Relaxed structures from a DFT study of Ti on Ga's site at the intrinsic stacking fault on (111) in GaAs (F-43m)

They can include metastable forms, forms that only their symmetry keeps from distorting, and reference structures, such as a clean host or a free molecule. Many lattices were held, and may come from another functional. Learned potentials proposed many of the starting structures, and made any amorphous part.

A periodic cell with the fault and a point defect at one site (96 As, 95 Ga and 1 Ti atoms, charge +1), relaxed in r2SCAN:
192
Lattice="12.0318 -6.9465 0 0 13.8931 0 0 0 26.2312" pbc="T T T"
Ga 4.04 -0.016 -0.002
Ga 2.004 3.511 -0.002
Ga 9.994 3.457 -0.002
As 6.015 -3.472 2.443
As 10.02 -3.467 2.446
As 4.017 0.004 2.446
As 8.021 0.002 2.442
As 2.011 3.48 2.447
As 6.015 3.475 2.443
As 10.025 3.467 2.446
As 0 6.948 2.443
As 4.01 6.948 2.443
As 8.013 6.951 2.446
As 2.005 10.414 2.446
As -0.001 0.002 2.46
Ga 8.016 -4.627 3.27
Ga 2.035 -1.173 3.277
Ga 6.022 -1.16 3.269
Ga 10.026 -1.148 3.269
Ga 4.015 2.32 3.27
Ga 8.015 2.314 3.269
Ga -0.001 2.352 3.278
Ga 2.005 5.798 3.269
Ga 6.009 5.787 3.269
Ga 9.996 5.773 3.278
Ga -0.001 9.259 3.27
Ga 4.016 9.26 3.269
As 8.02 -4.629 5.719
As 2.006 -1.157 5.724
As 6.017 -1.157 5.719
As 10.025 -1.156 5.719
As 0 2.317 5.724
As 4.012 2.318 5.719
As 8.021 2.315 5.719
As 2.006 5.791 5.719
As 6.014 5.79 5.719
As 10.026 5.789 5.724
As 0 9.261 5.719
As 4.011 9.262 5.719
Ga 10.023 -5.786 6.538
Ga 4.016 -2.318 6.538
Ga 8.022 -2.314 6.54
Ga 2.009 1.161 6.538
Ga 6.016 1.158 6.54
Ga 10.026 1.159 6.54
Ga 0 4.639 6.539
Ga 4.011 4.633 6.54
Ga 8.016 4.629 6.538
Ga 2.006 8.106 6.54
Ga 6.016 8.105 6.54
Ga 0 11.574 6.538
As 10.027 -5.789 8.988
As 4.011 -2.315 8.988
As 8.021 -2.315 8.99
As 2.006 1.158 8.988
As 6.017 1.158 8.99
As 10.027 1.158 8.99
As 0 4.631 8.989
As 4.011 4.632 8.99
As 8.022 4.631 8.989
As 2.006 8.104 8.99
As 6.016 8.105 8.99
As 0 11.578 8.988
Ga 6.017 -3.473 9.812
Ga 10.027 -3.473 9.812
Ga 0.001 0 9.812
Ga 4.012 0.001 9.812
Ga 8.022 0.001 9.813
Ga 2.007 3.474 9.812
Ga 6.016 3.474 9.812
Ga 10.027 3.473 9.812
Ga 0.001 6.947 9.812
Ga 4.011 6.947 9.813
Ga 8.022 6.947 9.812
Ga 2.006 10.42 9.812
As 6.016 -3.473 12.277
As 10.027 -3.474 12.277
As 0.001 0 12.277
As 4.011 0 12.277
As 8.022 0 12.278
As 2.006 3.473 12.277
As 6.017 3.473 12.277
As 10.027 3.473 12.277
As 0 6.946 12.277
As 4.011 6.946 12.278
As 8.022 6.946 12.277
As 2.006 10.419 12.277
Ga 10.027 -5.789 13.1
Ga 4.011 -2.316 13.1
Ga 8.021 -2.316 13.1
Ga 2.005 1.157 13.1
Ga 6.016 1.158 13.1
Ga 10.027 1.157 13.1
Ga 0 4.63 13.1
Ga 4.011 4.63 13.1
Ga 8.021 4.63 13.1
Ga 2.005 8.104 13.1
Ga 6.016 8.104 13.1
Ga 0 11.577 13.1
As 10.027 -5.789 15.567
As 4.012 -2.316 15.568
As 8.022 -2.316 15.567
As 2.006 1.158 15.567
As 6.017 1.158 15.567
As 10.028 1.157 15.567
As 0.001 4.631 15.568
As 4.012 4.631 15.567
As 8.022 4.631 15.568
As 2.006 8.104 15.568
As 6.017 8.104 15.567
As 0.001 11.577 15.567
Ga 6.018 -3.474 16.384
Ga 10.027 -3.473 16.382
Ga 0.001 0 16.382
Ga 4.012 0 16.382
Ga 8.022 0 16.383
Ga 2.007 3.474 16.382
Ga 6.017 3.473 16.384
Ga 10.028 3.473 16.382
Ga 0.001 6.947 16.384
Ga 4.012 6.946 16.383
Ga 8.022 6.947 16.382
Ga 2.007 10.419 16.382
As 6.016 -3.473 18.842
As 10.026 -3.471 18.84
As 0 0.001 18.84
As 4.012 0 18.84
As 8.021 0 18.84
As 2.006 3.475 18.84
As 6.016 3.474 18.842
As 10.025 3.472 18.84
As 0 6.946 18.842
As 4.011 6.947 18.84
As 8.019 6.946 18.84
As 2.007 10.419 18.84
Ga 2.007 -1.158 19.646
Ga 0 2.318 19.647
Ga 4.01 2.315 19.65
Ga 10.026 5.789 19.647
Ga 0 9.264 19.65
Ga 8.022 -4.631 19.65
Ga 6.018 -1.158 19.654
Ga 10.026 -1.156 19.654
Ga 8.02 2.315 19.654
Ga 2.006 5.791 19.655
Ga 6.015 5.789 19.654
Ga 4.012 9.261 19.654
As 8.014 -4.627 22.114
As 12.03 -4.622 22.11
As 2.011 -1.161 22.11
As 6.017 -1.159 22.115
As 10.026 -1.154 22.114
As 4.015 2.319 22.113
As 8.017 2.315 22.115
As 2.004 5.793 22.115
As 6.012 5.788 22.114
As 10.018 5.786 22.11
As -0.001 9.256 22.113
As 4.012 9.262 22.115
Ga 10.024 -5.787 22.898
Ga 4.017 -2.319 22.929
Ga 8.024 -2.311 22.932
Ga 2.006 1.16 22.897
Ga 6.016 1.154 22.932
Ga 10.022 1.161 22.932
Ga -0.001 4.641 22.93
Ga 4.006 4.635 22.932
Ga 8.013 4.628 22.929
Ga 2.009 8.107 22.932
Ga 6.015 8.101 22.932
Ga -0.001 11.577 22.897
As 10.008 -5.778 25.387
As 4.017 -2.319 25.388
As 8.016 -2.311 25.39
As 12.03 -2.305 25.389
As 2.022 1.17 25.388
As 6.019 1.16 25.39
As 10.025 1.154 25.39
As 4.013 4.635 25.39
As 8.011 4.628 25.388
As 12.03 4.612 25.387
As 2.006 8.101 25.39
As 6.011 8.108 25.39
Ti 12.03 -6.946 26.216
Ga 6.02 -3.475 26.223
Ga 10.025 -3.437 26.228
Ga 8.02 0.001 26.223
Ga 6.009 3.471 26.223
Ga 4.01 6.948 26.223
Ga 7.99 6.93 26.228
Ga -0.001 6.955 26.223
Ga 2.034 10.404 26.228
